Relaxed point defects in VMg2Cu3O6 (C2/m)

Each is one defect in a periodic cell, named by the atoms that it adds and removes. Nearby atoms may have rearranged, and its site needn't be the most stable one. Unless it was free, the lattice is the bulk crystal's, which may come from another functional.

Cu in place of one V atom (Cu49Mg32O96V15, charge -2, atomic moments summing to 1.9 μB), relaxed in r2SCAN+rVV10:
192
Lattice="-10.304 -8.9143 0.0044 10.304 -8.9143 -0.0044 -8.5909 0 11.3459" pbc="T T T"
Mg 0.001 -14.891 -0.001
V -2.568 -13.386 0.005
Mg -5.146 -11.889 0.002
Mg 0.002 -11.884 -0.001
Mg -2.581 -10.401 0.001
Mg 7.763 -10.382 -0.002
V -5.168 -8.914 0.005
V 0.001 -8.914 0.001
Mg -2.581 -7.427 0.002
Mg 7.763 -7.447 -0.002
Mg -5.147 -5.94 0.002
Mg 0.002 -5.945 -0.001
V -2.569 -4.443 0.005
Mg 0.001 -2.938 0.001
Cu 0.001 -0.001 -0.001
O -0.848 -16.348 1.049
O -3.382 -14.752 1.018
O 1.804 -14.716 1.035
O -0.977 -13.358 1.018
O 4.184 -13.366 1.022
O -3.377 -11.977 1.023
O 1.776 -11.968 1.018
O -5.944 -10.305 1.018
O -0.797 -10.298 1.022
O 4.349 -10.302 1.019
O -3.541 -8.914 1.023
O 1.599 -8.914 1.018
O 6.708 -8.915 1.033
O -5.944 -7.523 1.018
O -0.797 -7.53 1.023
O 4.35 -7.527 1.02
O -3.377 -5.851 1.024
O 1.776 -5.86 1.018
O -0.977 -4.47 1.018
O 4.184 -4.463 1.022
O -3.382 -3.076 1.018
O 1.804 -3.112 1.036
O -0.848 -1.48 1.049
O -8.604 -8.915 1.051
Cu -0.834 -16.387 2.835
Cu -3.432 -14.844 2.832
Cu -6.012 -13.378 2.838
Cu -0.853 -13.383 2.83
Cu -8.582 -11.905 2.848
Cu -3.435 -11.914 2.835
Cu 1.724 -11.908 2.831
Cu -6.032 -10.373 2.831
Cu -0.859 -10.382 2.834
Cu 4.291 -10.377 2.832
Cu -8.617 -8.915 2.839
Cu -3.436 -8.914 2.836
Cu 1.722 -8.914 2.828
Cu 6.874 -8.915 2.839
Cu -6.032 -7.456 2.832
Cu 4.291 -7.452 2.832
Cu -0.859 -7.447 2.835
Cu -8.582 -5.925 2.848
Cu -3.435 -5.915 2.835
Cu 1.724 -5.921 2.832
Cu -6.012 -4.451 2.838
Cu -0.853 -4.447 2.83
Cu -3.433 -2.986 2.832
Cu -0.833 -1.437 2.835
O -3.494 -14.761 4.649
O -0.742 -13.376 4.646
O 1.657 -11.987 4.647
O -6.074 -10.304 4.65
O -0.92 -10.303 4.648
O 4.232 -10.306 4.648
O -3.316 -8.915 4.65
O 1.828 -8.915 4.64
O -6.074 -7.526 4.65
O -0.92 -7.526 4.648
O 4.232 -7.524 4.648
O 1.657 -5.842 4.647
O -0.742 -4.453 4.646
O -3.494 -3.068 4.649
O -5.895 -13.374 4.653
O -8.645 -11.982 4.662
O -3.497 -11.987 4.651
O -11.219 -10.293 4.659
O -13.622 -8.914 4.661
O -8.469 -8.914 4.657
O -11.218 -7.535 4.659
O -8.645 -5.848 4.662
O -3.497 -5.843 4.651
O -5.895 -4.455 4.653
Mg -4.295 -16.346 5.672
Mg -6.873 -14.86 5.676
Mg -1.716 -14.861 5.669
V -4.295 -13.378 5.672
Mg -6.87 -11.889 5.679
Mg -1.72 -11.888 5.666
Mg -9.446 -10.4 5.684
Mg -4.295 -10.399 5.669
Mg 0.857 -10.399 5.663
V -12.017 -8.914 5.67
V -6.878 -8.915 5.666
V -1.713 -8.915 5.68
V 3.428 -8.914 5.674
Mg -9.446 -7.429 5.685
Mg -4.295 -7.431 5.67
Mg 0.858 -7.43 5.663
Mg -6.87 -5.94 5.679
Mg -1.72 -5.941 5.666
V -9.446 -4.457 5.675
V -4.294 -4.451 5.672
V 0.857 -4.458 5.671
Mg -6.872 -2.969 5.675
Mg -1.716 -2.968 5.669
Mg -4.295 -1.483 5.672
O -5.095 -14.76 6.696
O -7.847 -13.377 6.7
O -2.695 -13.373 6.691
O -10.248 -11.987 6.698
O -5.091 -11.985 6.693
O 0.056 -11.981 6.682
O -12.822 -10.305 6.696
O -7.667 -10.302 6.699
O -2.517 -10.304 6.693
O 2.63 -10.295 6.685
O -10.419 -8.914 6.707
O -5.271 -8.915 6.691
O -0.122 -8.915 6.689
O 5.033 -8.915 6.683
O -12.822 -7.524 6.697
O -7.667 -7.527 6.699
O -2.517 -7.525 6.693
O 2.629 -7.535 6.686
O -10.248 -5.842 6.699
O -5.091 -5.844 6.693
O 0.055 -5.847 6.682
O -7.846 -4.452 6.7
O -2.695 -4.456 6.691
O -5.094 -3.069 6.696
Cu -7.755 -16.389 8.51
Cu -5.157 -14.842 8.513
Cu -7.735 -13.383 8.516
Cu -2.577 -13.376 8.506
Cu -10.314 -11.909 8.514
Cu -5.155 -11.909 8.508
Cu -0.006 -11.905 8.498
Cu -12.88 -10.377 8.512
Cu -7.72 -10.378 8.512
Cu -2.57 -10.378 8.511
Cu -15.461 -8.914 8.504
Cu -10.311 -8.915 8.518
Cu -5.147 -8.915 8.504
Cu 0.029 -8.913 8.507
Cu -12.88 -7.452 8.512
Cu -7.719 -7.451 8.512
Cu -2.569 -7.451 8.511
Cu -10.313 -5.919 8.514
Cu -5.154 -5.919 8.509
Cu -0.006 -5.924 8.498
Cu -2.576 -4.453 8.506
Cu -7.735 -4.445 8.516
Cu -5.157 -2.986 8.513
Cu -7.753 -1.445 8.51
O -7.741 -16.349 10.297
O -5.207 -14.753 10.327
O -10.391 -14.717 10.309
O -12.771 -13.366 10.322
O -7.612 -13.359 10.328
O -10.364 -11.969 10.327
O -5.211 -11.978 10.32
O -12.938 -10.302 10.324
O -7.79 -10.297 10.324
O -2.645 -10.306 10.325
O -15.297 -8.914 10.31
O -10.186 -8.914 10.328
O -5.047 -8.914 10.318
O 0.015 -8.914 10.295
O -12.937 -7.526 10.325
O -7.789 -7.532 10.324
O -2.645 -7.523 10.325
O -10.364 -5.86 10.328
O -5.211 -5.851 10.32
O -12.772 -4.463 10.322
O -7.611 -4.47 10.328
O -10.391 -3.112 10.31
O -5.207 -3.077 10.327
O -7.74 -1.482 10.297
V -6.02 -13.385 11.34
Mg -3.442 -11.888 11.342
Mg -16.352 -10.381 11.346
Mg -6.007 -10.401 11.343
V -3.419 -8.914 11.337
Mg -16.352 -7.448 11.346
Mg -6.007 -7.427 11.343
Mg -3.442 -5.94 11.342
V -6.02 -4.443 11.34

Mg in place of one V atom (Cu48Mg33O96V15, charge -3), relaxed in r2SCAN+rVV10:
192
Lattice="-10.304 -8.9143 0.0044 10.304 -8.9143 -0.0044 -8.5909 0 11.3459" pbc="T T T"
Mg 0 -14.888 0
V -2.566 -13.392 0.013
Mg -5.143 -11.89 0.002
Mg 0 -11.879 -0.001
Mg 5.142 -11.89 -0.003
Mg 2.581 -10.399 0.003
Mg 7.76 -10.382 -0.002
V -5.174 -8.914 0.014
V 0 -8.914 0
Mg 2.581 -7.429 0.003
Mg 7.76 -7.446 -0.002
Mg -5.143 -5.938 0.002
Mg 0 -5.949 -0.001
Mg 5.142 -5.938 -0.003
V -2.566 -4.436 0.013
Mg 0 -2.94 0
Mg 0 0 0
O -3.391 -14.743 1.019
O 1.808 -14.703 1.047
O 4.182 -13.361 1.021
O -0.981 -13.347 1.018
O -3.38 -11.971 1.018
O 1.775 -11.963 1.018
O -5.932 -10.307 1.02
O -0.797 -10.297 1.022
O 4.343 -10.301 1.02
O -3.533 -8.914 1.019
O 1.589 -8.914 1.023
O 6.692 -8.914 1.041
O -5.932 -7.521 1.02
O -0.797 -7.531 1.022
O 4.343 -7.527 1.02
O -3.38 -5.857 1.019
O 1.774 -5.865 1.018
O -0.982 -4.482 1.018
O 4.182 -4.467 1.021
O -3.391 -3.085 1.019
O 1.808 -3.125 1.046
O -0.879 -16.295 1.061
O -8.547 -8.914 1.059
O -0.879 -1.533 1.061
Cu -0.874 -16.316 2.838
Cu -3.428 -14.847 2.834
Cu -6.016 -13.382 2.837
Cu -0.857 -13.392 2.832
Cu -3.437 -11.912 2.831
Cu 1.728 -11.905 2.83
Cu -6.037 -10.368 2.833
Cu -0.863 -10.384 2.832
Cu 4.286 -10.371 2.832
Cu -8.55 -8.914 2.836
Cu -3.438 -8.914 2.832
Cu 1.718 -8.914 2.831
Cu 6.875 -8.914 2.843
Cu -6.037 -7.46 2.833
Cu 4.287 -7.457 2.832
Cu -0.863 -7.444 2.832
Cu -3.437 -5.916 2.831
Cu 1.728 -5.923 2.83
Cu -6.016 -4.446 2.837
Cu -0.857 -4.436 2.832
Cu -3.428 -2.981 2.834
Cu -0.874 -1.512 2.838
Cu -8.594 -11.892 2.854
Cu -8.594 -5.937 2.854
O -0.745 -13.378 4.648
O -3.5 -11.984 4.647
O 1.656 -11.987 4.645
O -0.922 -10.304 4.644
O 4.233 -10.306 4.647
O -3.321 -8.914 4.649
O 1.825 -8.914 4.643
O -0.922 -7.524 4.644
O 4.233 -7.523 4.647
O -3.5 -5.844 4.647
O 1.656 -5.842 4.646
O -0.745 -4.45 4.648
O -3.496 -14.759 4.651
O -5.896 -13.37 4.652
O -8.646 -11.977 4.668
O -11.222 -10.295 4.66
O -6.074 -10.303 4.654
O -13.623 -8.914 4.664
O -8.467 -8.914 4.66
O -11.222 -7.533 4.66
O -6.074 -7.526 4.654
O -8.646 -5.852 4.668
O -5.896 -4.458 4.652
O -3.496 -3.07 4.651
Mg -4.296 -16.346 5.673
Mg -6.872 -14.86 5.669
Mg -1.72 -14.86 5.676
V -4.296 -13.375 5.672
Mg -6.869 -11.888 5.682
Mg -1.724 -11.888 5.662
Mg -9.447 -10.399 5.687
Mg -4.296 -10.398 5.671
Mg 0.855 -10.399 5.66
V -12.014 -8.914 5.667
V -6.879 -8.914 5.667
V -1.712 -8.914 5.677
V 3.421 -8.914 5.679
Mg -9.447 -7.429 5.687
Mg -4.296 -7.431 5.672
Mg 0.855 -7.429 5.66
Mg -6.869 -5.94 5.681
Mg -1.723 -5.941 5.662
V -9.448 -4.457 5.675
V -4.296 -4.454 5.672
V 0.856 -4.457 5.67
Mg -6.872 -2.969 5.669
Mg -1.72 -2.969 5.677
Mg -4.296 -1.482 5.672
O -5.096 -14.758 6.694
O -7.847 -13.378 6.696
O -2.696 -13.37 6.693
O -10.248 -11.986 6.7
O -5.092 -11.983 6.696
O 0.054 -11.978 6.678
O -12.825 -10.306 6.698
O -7.669 -10.303 6.701
O -2.518 -10.303 6.69
O 2.63 -10.295 6.686
O -10.418 -8.914 6.704
O -5.27 -8.914 6.695
O -0.126 -8.914 6.687
O 5.03 -8.914 6.681
O -12.825 -7.523 6.698
O -7.669 -7.525 6.701
O -2.518 -7.525 6.689
O 2.63 -7.533 6.686
O 0.054 -5.85 6.678
O -10.248 -5.842 6.7
O -5.093 -5.845 6.697
O -7.847 -4.451 6.696
O -2.696 -4.458 6.693
O -5.096 -3.07 6.694
Cu -7.716 -16.316 8.508
Cu -5.164 -14.847 8.511
Cu -7.734 -13.393 8.513
Cu -2.575 -13.381 8.507
Cu -10.323 -11.906 8.515
Cu -5.155 -11.908 8.513
Cu 0.003 -11.894 8.491
Cu -12.878 -10.372 8.513
Cu -7.717 -10.378 8.514
Cu -2.562 -10.376 8.509
Cu -15.465 -8.914 8.501
Cu -10.313 -8.914 8.517
Cu -5.16 -8.914 8.513
Cu -0.04 -8.914 8.51
Cu -12.878 -7.457 8.513
Cu -2.562 -7.452 8.509
Cu -7.717 -7.45 8.514
Cu -10.323 -5.922 8.515
Cu -5.155 -5.92 8.513
Cu 0.003 -5.935 8.491
Cu -7.734 -4.435 8.513
Cu -2.575 -4.448 8.507
Cu -5.164 -2.981 8.511
Cu -7.716 -1.512 8.508
O -7.712 -16.295 10.285
O -10.399 -14.703 10.299
O -5.201 -14.742 10.325
O -12.774 -13.361 10.323
O -7.61 -13.347 10.326
O -10.366 -11.963 10.327
O -5.212 -11.971 10.326
O -12.934 -10.301 10.325
O -7.793 -10.296 10.324
O -2.66 -10.308 10.323
O -15.283 -8.914 10.303
O -10.181 -8.914 10.324
O -5.059 -8.914 10.327
O -0.044 -8.914 10.287
O -12.933 -7.527 10.325
O -7.793 -7.532 10.324
O -2.66 -7.52 10.323
O -10.366 -5.865 10.327
O -5.212 -5.857 10.326
O -12.774 -4.467 10.323
O -7.61 -4.482 10.326
O -10.399 -3.125 10.299
O -5.201 -3.086 10.326
O -7.712 -1.533 10.285
V -6.026 -13.392 11.332
Mg -16.351 -10.382 11.346
Mg -11.172 -10.399 11.344
V -3.416 -8.914 11.329
Mg -16.351 -7.446 11.346
Mg -11.172 -7.429 11.345
V -6.026 -4.436 11.332

One Mg vacancy (Cu48Mg31O96V16, charge -2), relaxed in r2SCAN+rVV10:
191
Lattice="-10.304 -8.9143 0.0044 10.304 -8.9143 -0.0044 -8.5909 0 11.3459" pbc="T T T"
V 0 -17.69 0.001
V 2.468 -13.433 0.008
Mg -5.136 -11.893 0.003
Mg 0.001 -11.943 0.001
Mg 5.136 -11.893 0
Mg -2.59 -10.426 0.011
Mg 7.759 -10.387 0.008
V -5.178 -8.909 0.007
V 0 -8.949 0.001
Mg -7.774 -7.4 0.006
Mg -2.583 -7.435 0.008
Mg 7.774 -7.4 -0.004
Mg 0 -5.953 0.001
Mg -5.174 -5.924 0.015
V -2.581 -4.449 0.01
Mg 0 -2.947 0.001
O -3.364 -14.775 1.026
O 4.204 -13.353 1.01
O -3.406 -11.965 1.01
O 1.755 -11.976 1.027
O -5.969 -10.3 1.02
O -0.788 -10.311 1.029
O 4.369 -10.274 1.028
O -8.696 -8.892 1.031
O -3.563 -8.916 1.024
O 1.605 -8.927 1.015
O 6.758 -8.896 1.025
O -5.965 -7.53 1.031
O -0.799 -7.54 1.019
O 4.364 -7.514 1.011
O 1.776 -5.857 1.009
O -3.378 -5.845 1.027
O -0.972 -4.463 1.017
O 4.155 -4.466 1.026
O -3.369 -3.068 1.026
O 1.79 -3.086 1.028
O -0.8 -1.414 1.01
O -0.806 -16.544 1.087
O 1.88 -14.706 1.091
O -1.075 -13.304 1.09
Cu -3.437 -14.825 2.842
Cu -6.005 -13.368 2.836
Cu -8.591 -11.899 2.838
Cu -3.434 -11.914 2.82
Cu 1.732 -11.909 2.843
Cu -6.016 -10.384 2.834
Cu -0.863 -10.394 2.841
Cu 4.304 -10.38 2.836
Cu -8.598 -8.92 2.846
Cu -3.444 -8.924 2.837
Cu 1.727 -8.924 2.825
Cu 6.877 -8.907 2.836
Cu -0.862 -7.459 2.829
Cu -6.015 -7.446 2.843
Cu 4.305 -7.445 2.823
Cu -3.446 -5.922 2.838
Cu 1.721 -5.927 2.818
Cu -6.019 -4.451 2.826
Cu -0.86 -4.452 2.827
Cu -3.438 -2.985 2.838
Cu -0.85 -1.446 2.82
Cu -0.876 -16.354 2.87
Cu -0.868 -13.357 2.87
Cu -8.583 -5.936 2.876
O -5.892 -13.365 4.649
O -8.65 -11.976 4.65
O -3.497 -11.987 4.644
O -11.227 -10.291 4.648
O 1.835 -8.923 4.64
O -0.925 -7.531 4.643
O 4.24 -7.531 4.639
O 1.655 -5.843 4.628
O -5.892 -4.458 4.649
O -0.749 -4.454 4.641
O -3.491 -14.756 4.658
O -0.739 -13.378 4.676
O 1.658 -11.99 4.659
O -6.071 -10.303 4.652
O -0.919 -10.306 4.655
O 4.232 -10.305 4.65
O -13.621 -8.911 4.66
O -8.474 -8.911 4.66
O -3.319 -8.918 4.652
O -11.22 -7.515 4.684
O -6.074 -7.528 4.658
O -8.654 -5.852 4.683
O -3.497 -5.845 4.653
O -3.496 -3.069 4.653
Mg 0.858 -7.431 5.646
V 0.854 -4.455 5.648
Mg -4.295 -16.339 5.674
Mg -6.869 -14.856 5.65
Mg -1.721 -14.856 5.698
V -4.295 -13.363 5.674
Mg -6.87 -11.886 5.672
Mg -1.72 -11.886 5.677
Mg -9.45 -10.398 5.676
Mg -4.295 -10.402 5.674
Mg 0.861 -10.399 5.672
V -12.025 -8.917 5.683
V -6.871 -8.916 5.676
V -1.719 -8.916 5.672
V 3.435 -8.918 5.665
Mg -9.448 -7.431 5.703
Mg -4.295 -7.432 5.674
Mg -6.868 -5.942 5.682
Mg -1.721 -5.942 5.667
V -9.444 -4.456 5.701
V -4.295 -4.457 5.674
Mg -6.869 -2.972 5.68
Mg -1.721 -2.972 5.669
Mg -4.295 -1.484 5.674
O -5.099 -14.756 6.69
O -7.85 -13.379 6.673
O -2.698 -13.365 6.7
O -10.248 -11.99 6.69
O -5.093 -11.987 6.704
O 0.06 -11.976 6.699
O -12.823 -10.305 6.698
O -7.671 -10.305 6.694
O -2.519 -10.302 6.696
O 2.637 -10.291 6.701
O -10.425 -8.923 6.709
O -5.271 -8.918 6.697
O -0.116 -8.911 6.688
O 5.031 -8.911 6.688
O -12.83 -7.53 6.71
O -7.665 -7.53 6.706
O -2.516 -7.528 6.69
O 2.631 -7.514 6.664
O 0.064 -5.851 6.666
O -10.246 -5.843 6.721
O -5.093 -5.845 6.696
O -7.841 -4.454 6.708
O -2.698 -4.458 6.7
O -5.094 -3.069 6.696
Cu -7.714 -16.355 8.478
Cu -5.154 -14.825 8.507
Cu -7.719 -13.358 8.478
Cu -2.587 -13.368 8.513
Cu -10.322 -11.909 8.506
Cu -5.155 -11.915 8.528
Cu 0 -11.899 8.511
Cu -12.894 -10.38 8.513
Cu -7.728 -10.393 8.508
Cu -2.574 -10.384 8.514
Cu -15.469 -8.907 8.513
Cu -10.318 -8.924 8.523
Cu -5.148 -8.924 8.512
Cu 0.007 -8.92 8.502
Cu -7.727 -7.459 8.52
Cu -12.895 -7.444 8.525
Cu -2.574 -7.446 8.505
Cu -10.313 -5.928 8.531
Cu -5.143 -5.921 8.511
Cu -0.01 -5.934 8.473
Cu -7.732 -4.452 8.522
Cu -2.572 -4.45 8.523
Cu -5.152 -2.985 8.511
Cu -7.739 -1.446 8.528
O -7.786 -16.544 10.261
O -5.226 -14.775 10.323
O -10.471 -14.707 10.257
O -12.794 -13.353 10.339
O -7.513 -13.303 10.258
O -10.344 -11.977 10.322
O -5.183 -11.965 10.339
O -12.959 -10.275 10.321
O -7.802 -10.311 10.32
O -2.621 -10.3 10.329
O -15.349 -8.896 10.324
O -10.196 -8.927 10.334
O -5.027 -8.915 10.324
O 0.104 -8.892 10.316
O -12.954 -7.514 10.338
O -7.791 -7.54 10.33
O -2.625 -7.53 10.318
O -10.366 -5.857 10.34
O -5.212 -5.845 10.322
O -12.746 -4.466 10.323
O -7.619 -4.463 10.332
O -10.38 -3.086 10.321
O -5.221 -3.069 10.323
O -7.79 -1.414 10.339
V -11.057 -13.434 11.343
Mg -16.349 -10.387 11.341
Mg -5.999 -10.425 11.337
V -3.413 -8.909 11.342
Mg -6.007 -7.435 11.342
Mg -3.416 -5.924 11.333
V -6.01 -4.449 11.339
